Relaxed structures: P63mc GaN(0001)A on P-3m1 HfS2(0001)

4 cells of GaN(0001)A on 3 of HfS2(0001), with [2-1-10] along [1-100]; the film is strained by −1.2% and −1.2% in the plane and +0.7% along its normal. The learned potential PET-MAD placed the film on the substrate, for up to three pairs of terminations. DFT then relaxed up to 6 Å on each side of the interface, with the rest of the substrate held and the rest of the film rigid, and the same atoms of each slab alone.

The interface (36 Ga, 12 Hf, 36 N and 24 S atoms), relaxed in r2SCAN+rVV10:
108
Lattice="0 6.287 0 -5.4447 -3.1435 0 0 0 57.6" pbc="T T F"
S -1.817 1.04 6.698
S -3.631 4.183 6.698
S -0.002 4.183 6.698
Hf -3.635 -0.014 8.134
Hf -1.82 3.13 8.134
Hf -0.005 6.273 8.134
S -3.633 2.088 9.569
S -0.003 2.088 9.569
S -1.818 5.232 9.569
S -3.63 -2.096 12.58
S -1.815 1.048 12.58
S 0 4.191 12.58
Hf -3.63 0 14.016
Hf 0 0 14.016
Hf -1.815 3.143 14.016
S -1.815 -1.048 15.451
S -3.63 2.096 15.451
S 0 2.096 15.451
S -3.63 -2.096 18.465
S -1.815 1.048 18.465
S 0 4.191 18.465
Hf -3.63 0 19.901
Hf 0 0 19.901
Hf -1.815 3.143 19.901
S -1.815 -1.048 21.337
S -3.63 2.096 21.337
S 0 2.096 21.337
S -1.832 0.945 24.313
S -5.424 1.173 24.346
S -3.591 4.099 24.303
Hf -3.718 -0.099 25.608
Hf -1.708 3.054 25.587
Hf -5.431 -2.992 25.863
S -2.057 -1.166 27.236
S -3.361 1.988 27.213
S -0.007 2.681 27.39
N -0.007 1.027 27.709
Ga -2.695 -1.123 29.521
Ga -0.034 0.512 29.533
Ga -2.832 2.014 29.501
Ga -0.034 3.56 29.575
N -4.496 -1.112 30.226
N -1.865 0.486 30.164
N -4.639 2.038 30.171
N -1.87 3.551 30.166
Ga -1.864 0.463 32.128
Ga -4.602 2.03 32.135
Ga -1.866 3.581 32.136
Ga -4.551 -1.118 32.158
N -2.741 -1.12 32.789
N -0.049 0.464 32.779
N -2.785 2.021 32.778
N -0.048 3.59 32.777
Ga -2.766 -1.121 34.735
Ga -0.044 0.451 34.735
Ga -2.766 2.023 34.735
Ga -0.044 3.594 34.735
N -4.582 -1.121 35.395
N -1.859 0.451 35.395
N -4.582 2.022 35.395
N -1.859 3.594 35.395
Ga -4.582 -1.121 37.344
Ga -1.859 0.45 37.344
Ga -4.582 2.022 37.344
Ga -1.859 3.594 37.344
N -2.767 -1.121 38.004
N -0.044 0.451 38.004
N -2.767 2.022 38.004
N -0.044 3.594 38.004
Ga -2.766 -1.121 39.953
Ga -0.044 0.451 39.953
Ga -2.766 2.023 39.953
Ga -0.044 3.594 39.953
N -4.582 -1.121 40.612
N -1.859 0.451 40.612
N -4.582 2.022 40.612
N -1.859 3.594 40.612
Ga -4.582 -1.121 42.561
Ga -1.859 0.45 42.561
Ga -4.582 2.022 42.561
Ga -1.859 3.594 42.561
N -2.767 -1.121 43.221
N -0.044 0.451 43.221
N -2.767 2.022 43.221
N -0.044 3.594 43.221
Ga -2.766 -1.121 45.17
Ga -0.044 0.451 45.17
Ga -2.766 2.023 45.17
Ga -0.044 3.594 45.17
N -4.582 -1.121 45.83
N -1.859 0.451 45.83
N -4.582 2.022 45.83
N -1.859 3.594 45.83
Ga -4.592 -1.1 47.776
Ga -1.859 0.451 47.776
Ga -4.592 2.002 47.775
Ga -1.834 3.594 47.776
N -2.76 -1.111 48.428
N -0.056 0.451 48.427
N -2.76 2.012 48.427
N -0.042 3.594 48.405
Ga -5.253 -2.695 50.361
Ga -2.881 -1.327 50.36
Ga -2.878 2.217 50.363
Ga -0.04 3.593 50.422
N -4.595 -1.096 50.992
N -4.594 1.993 50.991
N -1.825 3.591 50.99

The strained slab of P63mc GaN(0001)A alone (36 Ga and 36 N atoms), relaxed in r2SCAN+rVV10:
72
Lattice="0 6.287 0 -5.4447 -3.1435 0 0 0 35.84" pbc="T T F"
N -0.938 2.013 6.529
Ga -0.125 0.605 7.654
Ga -2.563 2.013 7.654
Ga -0.125 3.42 7.654
N -4.567 2.013 8.089
Ga -2.752 -1.131 8.272
N -4.554 -1.131 8.573
N -1.851 0.43 8.573
N -1.851 3.596 8.573
Ga -4.567 2.014 10.244
Ga -4.584 -1.13 10.492
Ga -1.837 0.456 10.492
Ga -1.837 3.571 10.492
N -2.752 -1.13 11.118
N -0.011 0.41 11.074
N -2.79 2.014 11.073
N -0.011 3.618 11.073
Ga -2.752 -1.128 13.034
Ga -0.03 0.444 13.034
Ga -2.752 2.015 13.034
Ga -0.03 3.587 13.034
N -4.568 -1.128 13.694
N -1.845 0.444 13.694
N -4.568 2.016 13.694
N -1.845 3.587 13.694
Ga -4.568 -1.128 15.642
Ga -1.845 0.443 15.642
Ga -4.568 2.015 15.642
Ga -1.845 3.587 15.642
N -2.753 -1.128 16.302
N -0.03 0.444 16.302
N -2.753 2.015 16.302
N -0.03 3.587 16.302
Ga -2.752 -1.128 18.251
Ga -0.03 0.444 18.251
Ga -2.752 2.015 18.251
Ga -0.03 3.587 18.251
N -4.568 -1.128 18.911
N -1.845 0.444 18.911
N -4.568 2.016 18.911
N -1.845 3.587 18.911
Ga -4.568 -1.128 20.86
Ga -1.845 0.443 20.86
Ga -4.568 2.015 20.86
Ga -1.845 3.587 20.86
N -2.753 -1.128 21.52
N -0.03 0.444 21.52
N -2.753 2.015 21.52
N -0.03 3.587 21.52
Ga -2.752 -1.128 23.468
Ga -0.03 0.444 23.468
Ga -2.752 2.015 23.468
Ga -0.03 3.587 23.468
N -4.568 -1.128 24.128
N -1.845 0.444 24.128
N -4.568 2.016 24.128
N -1.845 3.587 24.128
Ga -4.579 -1.107 26.074
Ga -1.845 0.444 26.075
Ga -4.578 1.995 26.074
Ga -1.82 3.587 26.074
N -2.746 -1.118 26.726
N -0.042 0.444 26.726
N -2.746 2.005 26.726
N -0.029 3.587 26.704
Ga -5.24 -2.702 28.66
Ga -2.867 -1.334 28.659
Ga -2.864 2.21 28.662
Ga -0.026 3.586 28.72
N -4.581 -1.103 29.29
N -4.58 1.986 29.289
N -1.811 3.584 29.289

The interface (36 Ga, 12 Hf, 36 N and 24 S atoms), relaxed in r2SCAN+rVV10:
108
Lattice="0 6.287 0 -5.4447 -3.1435 0 0 0 60.48" pbc="T T F"
S -1.817 1.04 7.126
S -3.631 4.183 7.126
S -0.002 4.183 7.126
Hf -3.635 -0.014 8.562
Hf -1.82 3.13 8.562
Hf -0.005 6.273 8.562
S -3.633 2.088 9.996
S -0.003 2.088 9.996
S -1.818 5.232 9.996
S -3.63 -2.096 13.007
S -1.815 1.048 13.007
S 0 4.191 13.007
Hf -3.63 0 14.443
Hf 0 0 14.443
Hf -1.815 3.143 14.443
S -1.815 -1.048 15.879
S -3.63 2.096 15.879
S 0 2.096 15.879
S -3.63 -2.096 18.893
S -1.815 1.048 18.893
S 0 4.191 18.893
Hf -3.63 0 20.328
Hf 0 0 20.328
Hf -1.815 3.143 20.328
S -1.815 -1.048 21.764
S -3.63 2.096 21.764
S 0 2.096 21.764
S -3.626 -2.088 24.718
S -1.831 1.127 24.72
S -0.068 4.215 24.72
Hf -3.655 0.038 26.075
Hf -0.027 0.037 26.117
Hf -1.844 3.183 26.22
S -5.414 -1.024 27.621
S -1.858 -0.954 27.62
S -3.697 2.092 27.621
Ga -4.695 -1.475 30.146
Ga -1.835 -0.051 30.156
Ga -4.499 1.713 30.152
N -3.676 0.062 30.57
N -1.036 1.569 30.6
N -3.692 3.31 30.598
N -0.856 4.739 30.601
Ga -0.995 1.638 32.525
Ga -3.654 3.241 32.524
Ga -0.936 4.742 32.526
Ga -3.677 0.063 32.605
N -4.609 -1.498 33.201
N -1.859 0.037 33.201
N -4.562 1.651 33.201
N -1.863 3.207 33.218
Ga -4.585 -1.508 35.153
Ga -1.862 0.064 35.153
Ga -4.585 1.636 35.153
Ga -1.862 3.208 35.153
N -3.678 0.064 35.813
N -0.955 1.636 35.813
N -3.678 3.208 35.813
N -0.955 4.779 35.813
Ga -3.678 0.064 37.761
Ga -0.955 1.635 37.761
Ga -3.678 3.207 37.761
Ga -0.955 4.779 37.761
N -4.585 -1.508 38.421
N -1.863 0.064 38.421
N -4.585 1.636 38.421
N -1.863 3.208 38.421
Ga -4.585 -1.508 40.37
Ga -1.862 0.064 40.37
Ga -4.585 1.636 40.37
Ga -1.862 3.208 40.37
N -3.678 0.064 41.03
N -0.955 1.636 41.03
N -3.678 3.208 41.03
N -0.955 4.779 41.03
Ga -3.678 0.064 42.979
Ga -0.955 1.635 42.979
Ga -3.678 3.207 42.979
Ga -0.955 4.779 42.979
N -4.585 -1.508 43.639
N -1.863 0.064 43.639
N -4.585 1.636 43.639
N -1.863 3.208 43.639
Ga -4.585 -1.508 45.587
Ga -1.862 0.064 45.587
Ga -4.585 1.636 45.587
Ga -1.862 3.208 45.587
N -3.678 0.064 46.247
N -0.955 1.636 46.247
N -3.678 3.208 46.247
N -0.955 4.779 46.247
Ga -3.679 0.067 48.226
Ga -0.955 1.636 48.202
Ga -3.679 3.204 48.225
Ga -0.951 4.779 48.226
N -4.594 -1.508 48.82
N -1.857 0.072 48.822
N -4.585 1.636 48.819
N -1.858 3.2 48.822
Ga -4.558 -1.511 50.822
Ga -1.877 0.038 50.828
Ga -1.877 3.227 50.828
Ga -4.587 1.633 50.881
N -3.681 0.061 51.305
N -3.68 3.204 51.305
N -0.957 4.775 51.307
N -0.955 1.632 51.433
Ga -0.921 1.642 53.365

The strained slab of P63mc GaN(0001)A alone (36 Ga and 36 N atoms), relaxed in r2SCAN+rVV10:
72
Lattice="0 6.287 0 -5.4447 -3.1435 0 0 0 38.4" pbc="T T F"
Ga -4.615 -1.549 7.667
Ga -1.809 0.068 7.668
Ga -4.618 1.689 7.667
N -3.68 0.07 7.951
N -0.979 1.677 7.95
N -3.64 3.213 7.951
N -0.981 4.747 7.95
Ga -0.977 1.675 9.894
Ga -3.643 3.214 9.894
Ga -0.977 4.753 9.893
Ga -3.681 0.07 10.015
N -4.592 -1.508 10.577
N -1.858 0.07 10.577
N -4.592 1.649 10.577
N -1.866 3.214 10.607
Ga -4.588 -1.5 12.535
Ga -1.865 0.072 12.535
Ga -4.588 1.643 12.535
Ga -1.865 3.215 12.535
N -3.681 0.072 13.195
N -0.959 1.643 13.195
N -3.681 3.215 13.195
N -0.959 4.787 13.195
Ga -3.681 0.071 15.143
Ga -0.959 1.643 15.143
Ga -3.681 3.215 15.143
Ga -0.959 4.787 15.143
N -4.588 -1.5 15.803
N -1.866 0.071 15.803
N -4.588 1.643 15.803
N -1.866 3.215 15.803
Ga -4.588 -1.5 17.752
Ga -1.865 0.072 17.752
Ga -4.588 1.643 17.752
Ga -1.865 3.215 17.752
N -3.681 0.072 18.412
N -0.959 1.643 18.412
N -3.681 3.215 18.412
N -0.959 4.787 18.412
Ga -3.681 0.071 20.361
Ga -0.959 1.643 20.361
Ga -3.681 3.215 20.361
Ga -0.959 4.787 20.361
N -4.588 -1.5 21.021
N -1.866 0.071 21.021
N -4.588 1.643 21.021
N -1.866 3.215 21.021
Ga -4.588 -1.5 22.97
Ga -1.865 0.072 22.97
Ga -4.588 1.643 22.97
Ga -1.865 3.215 22.97
N -3.681 0.072 23.63
N -0.959 1.643 23.63
N -3.681 3.215 23.63
N -0.959 4.787 23.63
Ga -3.682 0.075 25.608
Ga -0.958 1.643 25.584
Ga -3.682 3.211 25.608
Ga -0.954 4.787 25.608
N -4.597 -1.501 26.202
N -1.861 0.08 26.204
N -4.588 1.643 26.202
N -1.861 3.207 26.204
Ga -4.561 -1.503 28.204
Ga -1.88 0.046 28.21
Ga -1.88 3.235 28.21
Ga -4.591 1.64 28.263
N -3.685 0.068 28.687
N -3.684 3.211 28.687
N -0.96 4.783 28.689
N -0.958 1.64 28.815
Ga -0.924 1.649 30.747
